Relaxed point defects in CsGaSi2Sb4Se12 (Cc)

Each is one defect in a periodic cell, named by the atoms that it adds and removes. Nearby atoms may have rearranged, and its site needn't be the most stable one. Unless it was free, the lattice is the bulk crystal's, which may come from another functional.

Si in place of one Ga atom (Cs4Ga3Sb16Se48Si9, charge +1), relaxed in r2SCAN+rVV10:
80
Lattice="-14.7796 0 -0.0047 0 14.8135 0 -7.3746 7.4068 -10.7087" pbc="T T T"
Ga -20.282 12.971 -10.676
Si -16.615 16.641 -10.698
Cs -14.778 11.019 -10.62
Se -10.746 20.243 -9.651
Se -11.216 9.343 -9.625
Se -18.133 12.816 -9.584
Se -18.607 16.721 -9.566
Se -11.302 13.083 -9.468
Se -18.162 9.207 -9.373
Se -10.744 16.66 -9.375
Se -18.762 20.418 -9.441
Se -7.455 9.402 -9.308
Se -14.842 16.798 -9.25
Se -14.646 20.057 -9.107
Se -7.229 12.683 -9.008
Sb -7.454 6.98 -8.331
Sb -14.764 7.67 -8.266
Sb -14.774 14.37 -8.295
Sb -7.395 15.138 -8.292
Si -18.493 7.397 -8.025
Si -11.07 14.848 -8.029
Sb -10.686 11.158 -7.801
Sb -18.024 18.541 -7.788
Sb -11.424 18.629 -7.785
Sb -18.792 11.161 -7.748
Se -13.111 11.053 -7.01
Se -5.691 18.437 -6.87
Se -16.359 11.206 -6.767
Se -8.994 18.681 -6.792
Se -5.553 7.669 -6.682
Se -12.888 15.122 -6.663
Se -16.733 7.096 -6.614
Se -9.31 14.57 -6.6
Se -9.205 7.608 -6.502
Se -16.537 14.98 -6.468
Se -13.076 7.12 -6.418
Se -5.615 14.672 -6.426
Si -9.256 5.616 -5.352
Ga -12.916 9.28 -5.38
Cs -7.378 11.151 -5.357
Si -5.528 16.698 -5.38
Cs -14.693 3.811 -5.331
Si -16.603 12.975 -5.347
Se -10.753 9.406 -4.301
Se -3.838 12.868 -4.259
Se -3.516 16.741 -4.283
Se -11.252 5.506 -4.232
Se -3.446 5.539 -4.053
Se -4.02 9.116 -4.122
Se -11.368 16.573 -4.103
Se -10.784 12.967 -4.042
Se -7.52 5.444 -3.874
Se -14.86 12.817 -3.873
Se -7.272 16.935 -3.916
Se -14.692 9.557 -3.767
Sb -14.767 15.259 -2.963
Sb -14.741 7.145 -2.899
Sb -7.438 7.874 -2.932
Sb -7.33 14.504 -2.923
Si -3.733 7.358 -2.69
Si -11.082 14.787 -2.701
Sb -3.342 11.025 -2.461
Sb -4.124 3.638 -2.406
Sb -10.731 3.675 -2.426
Sb -11.454 11.007 -2.434
Se -13.144 3.786 -1.59
Se -5.763 11.188 -1.648
Se -1.665 3.571 -1.522
Se -9.034 10.995 -1.418
Se -5.546 7.068 -1.322
Se -1.971 7.656 -1.277
Se -12.889 14.5 -1.323
Se -9.296 15.109 -1.307
Se -1.795 14.657 -1.177
Se -9.201 7.241 -1.119
Se -5.678 15.139 -1.075
Se -13.098 7.729 -1.005
Cs -14.795 11.049 -0.077
Si -1.857 1.835 -0.041
Ga -5.526 12.962 -0.023

Si in place of one Sb atom (Cs4Ga4Sb15Se48Si9, charge +1), relaxed in r2SCAN+rVV10:
80
Lattice="-14.7796 0 -0.0047 0 14.8135 0 -7.3746 7.4068 -10.7087" pbc="T T T"
Si -16.623 16.63 -10.687
Cs -7.376 18.395 -10.702
Cs -14.732 11.193 -10.518
Se -10.832 20.266 -9.706
Se -11.198 9.331 -9.639
Se -18.163 12.819 -9.625
Se -18.619 16.709 -9.569
Se -11.378 13.103 -9.482
Se -18.147 9.241 -9.377
Se -10.78 16.678 -9.399
Se -18.775 20.452 -9.432
Se -7.429 9.39 -9.265
Se -14.862 16.84 -9.23
Se -14.768 20.163 -9.205
Se -7.285 12.621 -9.092
Sb -7.406 6.956 -8.322
Sb -7.36 15.063 -8.298
Sb -14.737 7.741 -8.249
Sb -14.792 14.432 -8.243
Si -18.483 7.433 -8.027
Si -11.092 14.867 -8.046
Sb -18.802 11.197 -7.755
Sb -10.683 11.178 -7.844
Sb -18.111 18.535 -7.766
Sb -11.479 18.643 -7.822
Se -13.088 11.043 -6.989
Se -5.758 18.4 -6.937
Se -16.363 11.267 -6.78
Se -9.04 18.673 -6.847
Se -5.53 7.687 -6.663
Se -16.705 7.148 -6.626
Se -9.337 14.53 -6.646
Se -12.881 15.171 -6.642
Se -9.199 7.579 -6.526
Se -5.668 14.461 -6.454
Se -13.06 7.091 -6.43
Se -16.555 15.027 -6.419
Si -9.254 5.594 -5.371
Ga -12.882 9.251 -5.382
Ga -5.481 16.575 -5.379
Cs -14.785 3.807 -5.344
Cs -7.374 11.226 -5.323
Si -16.6 13.005 -5.32
Se -10.725 9.362 -4.301
Se -11.239 5.467 -4.224
Se -3.811 12.898 -4.205
Se -3.427 16.763 -4.176
Se -3.419 5.554 -4.057
Se -3.977 9.141 -4.14
Se -10.799 12.904 -4.062
Se -11.233 16.537 -4.058
Se -7.601 16.747 -4.017
Se -7.506 5.411 -3.908
Se -14.836 12.831 -3.87
Se -14.67 9.564 -3.789
Sb -7.452 7.847 -2.958
Sb -14.729 15.27 -2.965
Sb -14.759 7.152 -2.918
Si -3.718 7.378 -2.713
Si -11.068 14.716 -2.723
Sb -10.708 3.689 -2.38
Sb -4.074 3.671 -2.386
Sb -11.473 10.948 -2.438
Sb -3.311 11.02 -2.445
Si -7.437 15.357 -2.346
Se -5.761 11.102 -1.688
Se -13.144 3.753 -1.641
Se -1.632 3.613 -1.456
Se -5.539 7.092 -1.357
Se -9.047 10.957 -1.433
Se -5.506 14.994 -1.403
Se -1.97 7.683 -1.28
Se -12.851 14.487 -1.313
Se -9.254 14.747 -1.2
Se -9.17 7.217 -1.095
Se -1.718 14.655 -1.139
Se -13.091 7.701 -1.041
Ga -5.618 12.862 -0.073
Si -1.815 1.845 -0.018
Ga -12.945 5.53 -0.006

Sb in place of one Se atom (Cs4Ga4Sb17Se47Si8, charge -1), relaxed in r2SCAN+rVV10:
80
Lattice="-14.7796 0 -0.0047 0 14.8135 0 -7.3746 7.4068 -10.7087" pbc="T T T"
Si -9.224 9.236 -10.7
Cs -14.655 11.073 -10.695
Ga -12.843 20.369 -10.69
Se -11.202 9.361 -9.563
Se -18.126 12.842 -9.59
Se -18.584 16.766 -9.615
Se -10.704 20.217 -9.581
Se -11.3 13.073 -9.47
Se -18.697 20.52 -9.512
Se -10.781 16.66 -9.364
Se -18.252 9.319 -9.319
Se -7.441 9.336 -9.268
Se -14.826 16.778 -9.29
Se -7.232 12.598 -9.09
Se -14.607 20.022 -9.087
Sb -7.422 6.912 -8.298
Sb -14.752 7.669 -8.338
Sb -14.806 14.351 -8.337
Sb -7.357 15.052 -8.32
Si -18.495 7.453 -8.034
Si -11.077 14.84 -8.032
Sb -10.693 11.188 -7.755
Sb -18.069 18.617 -7.823
Sb -18.883 11.286 -7.7
Sb -11.396 18.606 -7.714
Se -13.136 11.052 -7.004
Se -5.713 18.489 -7.04
Se -16.71 7.136 -6.655
Se -5.539 7.652 -6.658
Se -16.439 11.204 -6.743
Se -12.922 15.075 -6.688
Se -8.968 18.615 -6.746
Se -9.31 14.554 -6.62
Se -13.075 7.107 -6.46
Se -9.193 7.55 -6.505
Se -5.648 14.556 -6.479
Se -16.584 14.97 -6.536
Ga -12.912 9.247 -5.405
Si -16.649 12.992 -5.362
Ga -5.501 16.709 -5.422
Cs -14.694 3.8 -5.338
Si -9.291 5.57 -5.33
Cs -7.39 11.306 -5.256
Se -3.31 16.835 -4.371
Se -11.251 5.42 -4.251
Se -10.747 9.375 -4.328
Se -3.862 12.921 -4.225
Se -3.996 9.137 -4.126
Se -10.894 12.943 -4.05
Se -11.483 16.516 -4.146
Se -3.415 5.558 -4.045
Se -7.507 5.442 -3.881
Se -14.915 12.848 -3.894
Se -14.673 9.54 -3.772
Se -7.211 16.999 -3.768
Sb -7.439 7.87 -2.974
Sb -14.91 15.283 -2.964
Sb -14.756 7.121 -2.916
Sb -7.34 14.59 -2.863
Si -3.73 7.371 -2.694
Si -11.215 14.76 -2.673
Sb -4.032 3.565 -2.458
Sb -11.458 10.974 -2.454
Sb -3.307 11.052 -2.469
Sb -10.578 3.408 -2.387
Se -13.017 3.627 -1.554
Se -5.697 11.163 -1.583
Se -9.022 11.026 -1.457
Se -1.601 3.573 -1.443
Se -5.55 7.098 -1.338
Se -1.966 7.68 -1.279
Se -13.069 14.454 -1.347
Se -9.216 7.265 -1.167
Se -1.903 14.668 -1.151
Se -13.079 7.655 -1.05
Sb -9.366 15.33 -1.052
Se -5.618 15.134 -0.991
Ga -12.878 5.475 -0.029
Si -9.228 9.257 -0.033
Cs -14.744 11.01 -0.012

Sb in place of one Cs atom (Cs3Ga4Sb17Se48Si8, charge +2), loosely relaxed in r2SCAN+rVV10:
80
Lattice="-14.7796 0 -0.0047 0 14.8135 0 -7.3746 7.4068 -10.7087" pbc="T T T"
Si -9.194 9.246 -10.665
Ga -20.347 12.955 -10.708
Ga -12.933 20.398 -10.641
Se -18.181 12.857 -9.696
Se -18.703 16.722 -9.741
Se -11.205 9.313 -9.558
Se -10.76 20.26 -9.619
Se -11.315 13.037 -9.461
Se -18.839 20.536 -9.451
Se -10.656 16.623 -9.434
Se -18.151 9.255 -9.346
Se -7.454 9.466 -9.2
Se -7.377 12.858 -9.203
Se -14.897 16.788 -9.244
Se -14.673 20.08 -9.011
Sb -7.413 7.01 -8.269
Sb -14.794 14.352 -8.315
Sb -14.807 7.667 -8.168
Sb -7.293 15.239 -8.194
Si -11.036 14.837 -8.068
Si -18.523 7.45 -7.994
Sb -18.154 18.541 -7.901
Sb -10.678 11.144 -7.776
Sb -18.88 11.241 -7.809
Sb -11.336 18.573 -7.807
Se -13.13 11.054 -6.969
Se -5.711 18.458 -6.923
Se -16.457 11.219 -6.803
Se -8.918 18.733 -6.807
Se -12.871 15.099 -6.716
Se -16.776 7.079 -6.562
Se -5.53 7.771 -6.608
Se -9.293 14.59 -6.622
Se -16.565 14.926 -6.478
Se -9.182 7.661 -6.429
Se -5.644 14.514 -6.374
Se -13.188 7.132 -6.152
Cs -14.772 18.234 -5.628
Si -9.196 5.646 -5.348
Ga -12.816 9.376 -5.318
Cs -7.397 11.271 -5.284
Si -16.627 12.943 -5.315
Ga -5.462 16.673 -5.328
Se -11.198 5.528 -4.237
Se -11.367 16.629 -4.153
Se -3.312 16.756 -4.243
Se -10.808 9.46 -4.085
Se -3.824 12.892 -4.142
Se -3.388 5.53 -3.974
Se -3.884 9.176 -3.999
Se -10.807 13.05 -4.029
Se -7.454 5.459 -3.87
Se -15.001 9.317 -3.948
Se -14.878 12.74 -3.854
Se -7.264 17.006 -3.757
Sb -14.672 6.715 -3.401
Sb -7.347 7.89 -2.949
Sb -7.373 14.602 -2.873
Sb -14.846 15.201 -2.928
Si -3.707 7.364 -2.666
Si -11.116 14.883 -2.7
Sb -10.717 3.685 -2.462
Sb -4.059 3.516 -2.387
Sb -3.36 11.116 -2.28
Sb -11.458 11.222 -2.308
Se -13.209 3.935 -1.772
Se -5.796 11.196 -1.561
Se -13.006 7.633 -1.523
Se -1.624 3.576 -1.42
Se -9.024 11.087 -1.365
Se -5.482 7.101 -1.272
Se -1.753 7.275 -1.299
Sb -14.969 9.447 -1.313
Se -12.91 14.596 -1.321
Se -9.369 15.166 -1.264
Se -9.157 7.28 -1.176
Se -1.748 14.628 -1.024
Se -5.716 15.144 -0.983
Cs -7.395 3.601 -0.014
Si -9.271 9.255 -0.021

Sb in place of one Cs atom (Cs3Ga4Sb17Se48Si8, charge +1, atomic moments summing to 0.5 μB), loosely relaxed in r2SCAN+rVV10:
80
Lattice="-14.7796 0 -0.0047 0 14.8135 0 -7.3746 7.4068 -10.7087" pbc="T T T"
Si -9.21 9.257 -10.654
Ga -12.961 20.377 -10.638
Se -18.107 12.808 -9.69
Se -18.669 16.732 -9.69
Se -10.776 20.255 -9.62
Se -11.215 9.312 -9.534
Se -11.32 13.048 -9.457
Se -18.791 20.517 -9.466
Se -18.152 9.243 -9.372
Se -10.738 16.635 -9.434
Se -14.87 16.79 -9.257
Se -7.455 9.44 -9.201
Se -7.257 12.776 -9.215
Se -14.669 20.072 -8.971
Sb -7.4 6.98 -8.297
Sb -14.782 14.353 -8.322
Sb -7.289 15.189 -8.291
Sb -14.799 7.676 -8.152
Si -11.039 14.838 -8.056
Si -18.51 7.442 -8.017
Sb -18.106 18.555 -7.876
Sb -18.841 11.226 -7.813
Sb -10.693 11.162 -7.76
Sb -11.328 18.587 -7.782
Se -13.145 11.068 -6.953
Se -5.683 18.488 -6.928
Se -16.429 11.201 -6.773
Se -8.891 18.689 -6.83
Se -9.267 14.576 -6.659
Se -12.875 15.102 -6.702
Se -16.779 7.12 -6.562
Se -5.528 7.756 -6.639
Se -9.176 7.604 -6.462
Se -16.549 14.95 -6.498
Se -5.625 14.547 -6.449
Se -13.2 7.168 -6.139
Cs -14.735 18.346 -5.519
Si -9.179 5.597 -5.363
Ga -5.456 16.679 -5.363
Ga -12.829 9.395 -5.29
Cs -7.377 11.273 -5.325
Si -16.671 12.962 -5.347
Se -11.188 5.467 -4.281
Se -3.92 12.929 -4.298
Se -3.312 16.773 -4.253
Se -11.329 16.583 -4.173
Se -10.771 9.457 -4.144
Se -3.389 5.56 -3.965
Se -3.916 9.214 -4.008
Se -10.818 13.009 -4.03
Se -7.454 5.435 -3.866
Se -14.939 9.331 -3.848
Se -14.975 12.744 -3.816
Se -7.25 16.983 -3.771
Sb -14.566 6.778 -3.182
Sb -7.377 7.871 -2.948
Sb -7.361 14.579 -2.889
Sb -14.851 15.211 -2.924
Si -3.724 7.399 -2.668
Si -11.113 14.844 -2.713
Sb -10.691 3.646 -2.478
Sb -4.065 3.54 -2.399
Sb -11.47 11.156 -2.325
Sb -3.409 11.223 -2.342
Se -13.144 3.767 -1.705
Se -5.844 11.19 -1.552
Se -1.645 3.591 -1.404
Se -12.898 7.578 -1.4
Se -9.037 11.079 -1.376
Se -5.501 7.118 -1.273
Se -1.807 7.404 -1.261
Se -12.912 14.561 -1.334
Se -9.362 15.121 -1.279
Se -9.175 7.272 -1.169
Sb -15.411 9.773 -1.23
Se -1.781 14.654 -1.045
Se -5.708 15.118 -0.996
Ga -12.871 5.536 -0.076
Cs -7.414 3.539 -0.002
Si -9.261 9.254 -0.017

Sb in place of one Ga atom (Cs4Ga3Sb17Se48Si8, charge +2), relaxed in r2SCAN+rVV10:
80
Lattice="-14.7796 0 -0.0047 0 14.8135 0 -7.3746 7.4068 -10.7087" pbc="T T T"
Ga -20.276 12.975 -10.663
Ga -12.853 20.298 -10.658
Cs -14.795 11 -10.571
Se -11.233 9.358 -9.644
Se -18.141 12.858 -9.559
Se -18.519 16.747 -9.627
Se -10.694 20.229 -9.603
Se -11.401 13.089 -9.457
Se -18.736 20.465 -9.485
Se -18.134 9.248 -9.386
Se -10.822 16.649 -9.376
Se -7.465 9.416 -9.289
Se -14.781 16.73 -9.334
Se -7.265 12.656 -9.031
Se -14.605 19.968 -9.027
Sb -7.557 15.13 -8.433
Sb -7.427 6.992 -8.343
Sb -14.731 7.613 -8.252
Sb -14.824 14.357 -8.26
Si -18.469 7.448 -8.037
Si -11.147 14.848 -8.015
Sb -17.776 18.582 -7.948
Sb -18.808 11.176 -7.753
Sb -10.737 11.165 -7.805
Sb -11.362 18.605 -7.74
Se -5.503 18.714 -7.138
Se -13.158 11.021 -7.021
Se -8.894 18.611 -6.805
Se -5.531 7.728 -6.708
Se -16.391 11.25 -6.746
Se -16.732 7.093 -6.62
Se -9.357 14.559 -6.63
Se -5.694 14.641 -6.632
Se -12.944 15.12 -6.628
Se -9.161 7.537 -6.478
Se -13.065 7.093 -6.388
Se -16.592 15.04 -6.45
Si -9.168 5.533 -5.352
Ga -12.92 9.265 -5.385
Cs -7.407 11.084 -5.388
Sb -5.654 16.83 -5.401
Si -16.661 13.029 -5.347
Cs -14.613 3.835 -5.243
Se -10.752 9.368 -4.328
Se -3.912 12.927 -4.285
Se -11.175 5.459 -4.249
Se -4.01 9.166 -4.151
Se -11.399 16.543 -4.067
Se -3.485 16.805 -4.102
Se -3.4 5.583 -4.021
Se -10.817 12.95 -4.044
Se -7.43 5.357 -3.882
Se -14.929 12.845 -3.866
Se -14.681 9.583 -3.77
Se -7.538 16.799 -3.68
Sb -7.407 7.81 -2.986
Sb -14.786 15.277 -2.955
Sb -14.736 7.188 -2.87
Sb -7.352 14.324 -2.799
Si -3.72 7.428 -2.698
Si -11.134 14.744 -2.685
Sb -11.43 10.954 -2.45
Sb -3.335 11.087 -2.501
Sb -10.727 3.651 -2.409
Sb -4.09 3.791 -2.275
Se -13.141 3.814 -1.596
Se -5.726 11.153 -1.602
Se -1.625 3.619 -1.475
Se -8.967 10.923 -1.521
Se -5.524 7.121 -1.328
Se -1.973 7.763 -1.274
Se -12.936 14.486 -1.303
Se -9.35 15.04 -1.258
Se -9.183 7.174 -1.185
Se -1.837 14.696 -1.188
Se -13.103 7.749 -0.956
Se -5.706 15.057 -1.001
Si -9.174 9.172 -0.073
Cs -14.807 11.08 -0.142
Si -1.861 1.855 -0.025

Sb in place of one Ga atom (Cs4Ga3Sb17Se48Si8, charge +1, atomic moments summing to 0.7 μB), loosely relaxed in r2SCAN+rVV10:
80
Lattice="-14.7796 0 -0.0047 0 14.8135 0 -7.3746 7.4068 -10.7087" pbc="T T T"
Ga -20.292 12.988 -10.681
Ga -12.818 20.263 -10.649
Cs -14.748 11.002 -10.533
Se -18.485 16.746 -9.674
Se -11.254 9.35 -9.634
Se -18.152 12.9 -9.579
Se -10.656 20.187 -9.585
Se -18.52 20.557 -9.569
Se -11.402 13.074 -9.469
Se -18.062 9.314 -9.411
Se -10.839 16.627 -9.37
Se -7.498 9.402 -9.297
Se -14.748 16.708 -9.341
Se -7.247 12.655 -9.023
Se -14.55 19.93 -8.998
Sb -7.359 6.967 -8.369
Sb -7.522 15.116 -8.361
Sb -14.658 7.589 -8.262
Sb -14.851 14.349 -8.252
Si -18.382 7.489 -8.08
Si -11.165 14.825 -8.017
Sb -17.885 18.604 -7.951
Sb -18.809 11.213 -7.776
Sb -10.717 11.157 -7.816
Sb -11.371 18.576 -7.727
Se -5.617 18.74 -7.499
Se -13.131 11.015 -6.996
Se -5.463 7.772 -6.766
Se -8.9 18.518 -6.775
Se -16.401 11.286 -6.743
Se -16.67 7.174 -6.617
Se -9.388 14.528 -6.621
Se -12.959 15.092 -6.627
Se -9.109 7.471 -6.494
Se -16.622 15.073 -6.467
Se -13.014 7.071 -6.371
Se -5.792 14.785 -6.432
Si -9.128 5.471 -5.353
Ga -12.87 9.249 -5.384
Cs -7.376 11.168 -5.364
Si -16.687 13.069 -5.352
Sb -5.957 17.129 -5.36
Cs -14.684 3.814 -5.258
Se -10.699 9.339 -4.338
Se -3.925 12.963 -4.275
Se -11.125 5.396 -4.23
Se -3.959 9.191 -4.179
Se -3.628 16.873 -4.231
Se -3.371 5.604 -4.038
Se -10.893 12.905 -4.036
Se -11.479 16.469 -4.009
Se -7.37 5.347 -3.903
Se -14.941 12.873 -3.895
Se -14.635 9.59 -3.78
Se -7.644 16.895 -3.26
Sb -7.376 7.811 -3.021
Sb -14.723 7.187 -2.889
Sb -14.826 15.29 -2.937
Sb -7.409 14.397 -2.77
Si -3.687 7.45 -2.725
Si -11.194 14.667 -2.63
Sb -3.302 11.11 -2.526
Sb -10.737 3.571 -2.375
Sb -11.398 10.894 -2.433
Sb -4.095 3.771 -2.331
Se -13.167 3.823 -1.605
Se -5.68 11.13 -1.603
Se -1.639 3.606 -1.477
Se -8.92 10.91 -1.537
Se -5.491 7.158 -1.356
Se -1.95 7.766 -1.286
Se -13.019 14.423 -1.268
Se -9.136 7.163 -1.207
Se -1.908 14.693 -1.208
Se -9.44 14.864 -1.179
Se -13.092 7.754 -0.985
Se -5.722 15.015 -0.958
Si -9.13 9.162 -0.087
Cs -14.793 11.016 -0.149
Si -1.893 1.841 -0.036

Sb in place of one Si atom (Cs4Ga4Sb17Se48Si7, charge +1), relaxed in r2SCAN+rVV10:
80
Lattice="-14.7796 0 -0.0047 0 14.8135 0 -7.3746 7.4068 -10.7087" pbc="T T T"
Cs -14.563 11.064 -10.555
Ga -20.248 12.974 -10.595
Si -16.655 16.689 -10.553
Se -11.073 9.396 -9.754
Se -10.791 20.232 -9.706
Se -7.214 9.437 -9.601
Se -18.079 12.809 -9.602
Se -11.34 13.06 -9.466
Se -18.675 16.715 -9.484
Se -18.63 20.481 -9.477
Se -17.958 9.243 -9.405
Se -10.79 16.63 -9.386
Se -14.701 20.121 -9.226
Se -14.896 16.876 -9.097
Se -7.237 12.617 -9.018
Sb -7.215 7.038 -8.492
Sb -14.813 14.401 -8.281
Sb -7.417 15.086 -8.28
Sb -14.585 7.644 -8.211
Si -18.323 7.431 -8.063
Si -11.108 14.828 -8.029
Sb -10.569 11.145 -7.865
Sb -11.619 18.618 -7.904
Sb -18.714 11.138 -7.764
Sb -18.258 18.589 -7.706
Se -12.955 10.883 -6.971
Se -5.957 18.585 -7.049
Se -9.002 7.993 -6.892
Se -5.409 7.776 -6.777
Se -16.292 11.211 -6.793
Se -9.318 18.736 -6.667
Se -16.602 7.148 -6.599
Se -9.355 14.521 -6.614
Se -12.908 15.076 -6.639
Se -16.575 14.962 -6.451
Se -5.754 14.665 -6.373
Se -12.937 6.907 -6.349
Ga -12.738 9.097 -5.363
Si -16.597 12.95 -5.358
Ga -5.716 16.852 -5.392
Cs -14.917 18.536 -5.443
Sb -9.776 6.048 -5.3
Cs -7.314 11.253 -5.348
Se -3.526 16.881 -4.372
Se -3.837 12.9 -4.292
Se -10.6 9.199 -4.235
Se -3.501 5.635 -4.086
Se -4.036 9.181 -4.129
Se -10.813 12.734 -4.054
Se -11.34 16.342 -4.046
Se -7.643 5.687 -3.895
Se -14.861 12.73 -3.895
Se -14.582 9.467 -3.844
Se -7.412 17.144 -3.682
Se -11.821 5.076 -3.435
Sb -7.352 14.662 -2.975
Sb -14.725 15.165 -3.021
Sb -14.784 7.101 -2.882
Sb -7.453 8.038 -2.807
Si -3.764 7.424 -2.701
Si -11.095 14.522 -2.685
Sb -4.057 3.68 -2.46
Sb -3.384 11.088 -2.459
Sb -11.436 10.804 -2.396
Sb -10.473 3.178 -2.262
Se -5.824 11.251 -1.716
Se -1.559 3.644 -1.644
Se -13.001 3.711 -1.584
Se -5.539 7.136 -1.292
Se -1.989 7.716 -1.294
Se -9.082 11.025 -1.294
Se -12.924 14.308 -1.332
Se -1.807 14.686 -1.264
Se -9.352 14.904 -1.262
Se -5.67 15.203 -1.119
Se -9.16 7.3 -0.98
Se -13.132 7.681 -0.978
Si -1.732 1.893 -0.196
Ga -5.547 13.024 -0.104
Cs -0.072 10.982 -0.025

Sb in place of one Si atom (Cs4Ga4Sb17Se48Si7, charge -1), relaxed in r2SCAN+rVV10:
80
Lattice="-14.7796 0 -0.0047 0 14.8135 0 -7.3746 7.4068 -10.7087" pbc="T T T"
Cs -14.734 10.996 -10.709
Ga -20.21 12.995 -10.685
Si -9.219 9.247 -10.62
Cs -21.999 18.59 -10.559
Se -18.221 20.135 -9.879
Se -10.72 20.148 -9.725
Se -11.249 9.311 -9.568
Se -18.051 12.799 -9.62
Se -18.501 16.455 -9.585
Se -11.394 13.05 -9.51
Se -10.833 16.594 -9.465
Se -18.07 9.339 -9.406
Se -14.772 16.62 -9.385
Se -7.541 9.472 -9.082
Se -7.201 12.737 -9.058
Se -14.548 19.954 -9.113
Sb -14.805 7.576 -8.307
Sb -14.799 14.272 -8.272
Sb -7.364 15.172 -8.275
Sb -18.857 7.194 -8.141
Si -11.116 14.814 -8.083
Sb -17.892 18.418 -7.983
Sb -11.496 18.554 -7.873
Sb -7.393 7.188 -7.793
Sb -18.83 11.186 -7.753
Sb -10.756 11.17 -7.794
Se -5.534 18.639 -7.081
Se -13.187 11.03 -7.015
Se -9.106 18.484 -6.788
Se -16.722 6.944 -6.665
Se -9.723 7.372 -6.67
Se -16.412 11.246 -6.683
Se -9.356 14.553 -6.662
Se -12.894 15.064 -6.67
Se -16.538 15.013 -6.473
Se -5.648 14.724 -6.419
Se -13.197 7.111 -6.348
Se -6.03 8.396 -5.97
Si -9.453 5.477 -5.443
Ga -12.943 9.287 -5.363
Ga -5.46 16.891 -5.392
Cs -14.77 3.768 -5.317
Cs -7.468 11.537 -5.326
Si -16.615 13.046 -5.298
Se -10.736 9.378 -4.372
Se -11.396 5.336 -4.244
Se -3.657 9.24 -4.157
Se -3.815 12.977 -4.167
Se -3.329 16.865 -4.24
Se -7.617 5.43 -4.113
Se -3.332 5.584 -4.044
Se -10.815 12.907 -3.95
Se -11.417 16.469 -4.043
Se -14.854 12.906 -3.837
Se -14.618 9.633 -3.671
Se -7.235 17.12 -3.74
Sb -7.516 7.895 -3.261
Sb -7.315 14.666 -2.969
Sb -14.755 7.178 -2.893
Si -3.672 7.451 -2.755
Sb -14.772 15.325 -2.843
Si -11.103 14.723 -2.609
Sb -10.741 3.6 -2.415
Sb -4.02 3.683 -2.388
Sb -11.427 10.871 -2.402
Sb -3.241 11.122 -2.396
Se -5.717 11.159 -1.722
Se -5.606 7.19 -1.58
Se -13.142 3.766 -1.542
Se -8.957 10.749 -1.504
Se -1.612 3.611 -1.335
Se -9.283 15.094 -1.276
Se -9.139 7.021 -1.237
Se -1.965 7.668 -1.241
Se -12.909 14.478 -1.215
Se -5.651 15.113 -1.073
Se -13.072 7.735 -1.036
Se -1.744 14.662 -1.035
Si -9.194 8.969 -0.088
Ga -5.505 12.917 -0.086

Sb in place of one Si atom (Cs4Ga4Sb17Se48Si7, charge +2, atomic moments summing to 0.6 μB), loosely relaxed in r2SCAN+rVV10:
80
Lattice="-14.7796 0 -0.0047 0 14.8135 0 -7.3746 7.4068 -10.7087" pbc="T T T"
Ga -20.252 12.966 -10.579
Cs -14.572 11.113 -10.544
Si -16.698 16.679 -10.523
Se -11.054 9.43 -9.785
Se -10.713 20.27 -9.741
Se -7.195 9.446 -9.627
Se -18.084 12.801 -9.595
Se -11.364 13.096 -9.457
Se -18.74 16.723 -9.492
Se -18.541 20.463 -9.458
Se -17.881 9.224 -9.387
Se -10.854 16.657 -9.403
Se -14.604 20.102 -9.221
Se -14.95 16.884 -9.061
Se -7.243 12.602 -9.008
Sb -7.159 7.035 -8.534
Sb -14.839 14.407 -8.255
Sb -7.437 15.085 -8.3
Sb -14.534 7.616 -8.168
Si -18.262 7.416 -8.044
Si -11.139 14.862 -8.022
Sb -11.653 18.692 -7.976
Sb -10.551 11.166 -7.89
Sb -18.686 11.116 -7.761
Sb -18.327 18.565 -7.679
Se -6.045 18.608 -7.062
Se -12.938 10.853 -6.98
Se -8.944 7.998 -6.939
Se -5.371 7.776 -6.798
Se -16.272 11.217 -6.782
Se -16.546 7.107 -6.566
Se -9.373 14.578 -6.619
Se -12.93 15.109 -6.63
Se -9.464 18.718 -6.542
Se -5.774 14.703 -6.381
Se -16.579 14.97 -6.411
Se -12.879 6.85 -6.307
Ga -12.71 9.078 -5.366
Cs -7.252 11.278 -5.359
Ga -5.771 16.89 -5.395
Cs -14.978 18.485 -5.398
Sb -9.792 6.15 -5.299
Si -16.592 12.949 -5.343
Se -3.58 16.887 -4.376
Se -10.553 9.185 -4.276
Se -3.839 12.906 -4.297
Se -4.046 9.188 -4.154
Se -3.555 5.647 -4.1
Se -10.779 12.696 -4.055
Se -11.353 16.27 -4.025
Se -7.685 5.725 -3.875
Se -14.559 9.447 -3.863
Se -14.869 12.7 -3.873
Se -7.431 17.191 -3.644
Se -11.911 4.988 -3.395
Sb -7.344 14.689 -2.985
Sb -14.687 15.134 -3.017
Sb -14.812 7.086 -2.889
Sb -7.49 8.081 -2.776
Si -3.79 7.436 -2.715
Si -11.081 14.459 -2.662
Sb -4.057 3.696 -2.454
Sb -3.378 11.085 -2.488
Sb -11.407 10.764 -2.406
Sb -10.454 3.13 -2.287
Se -1.531 3.647 -1.693
Se -5.816 11.264 -1.713
Se -13.002 3.688 -1.572
Se -5.553 7.178 -1.28
Se -2.014 7.737 -1.309
Se -9.081 11.013 -1.262
Se -12.908 14.232 -1.313
Se -1.819 14.716 -1.306
Se -9.328 14.882 -1.259
Se -5.67 15.236 -1.118
Se -9.184 7.3 -0.958
Se -13.122 7.641 -1.015
Si -1.714 1.912 -0.226
Ga -5.469 13.055 -0.153
Cs -14.845 10.94 -0.122
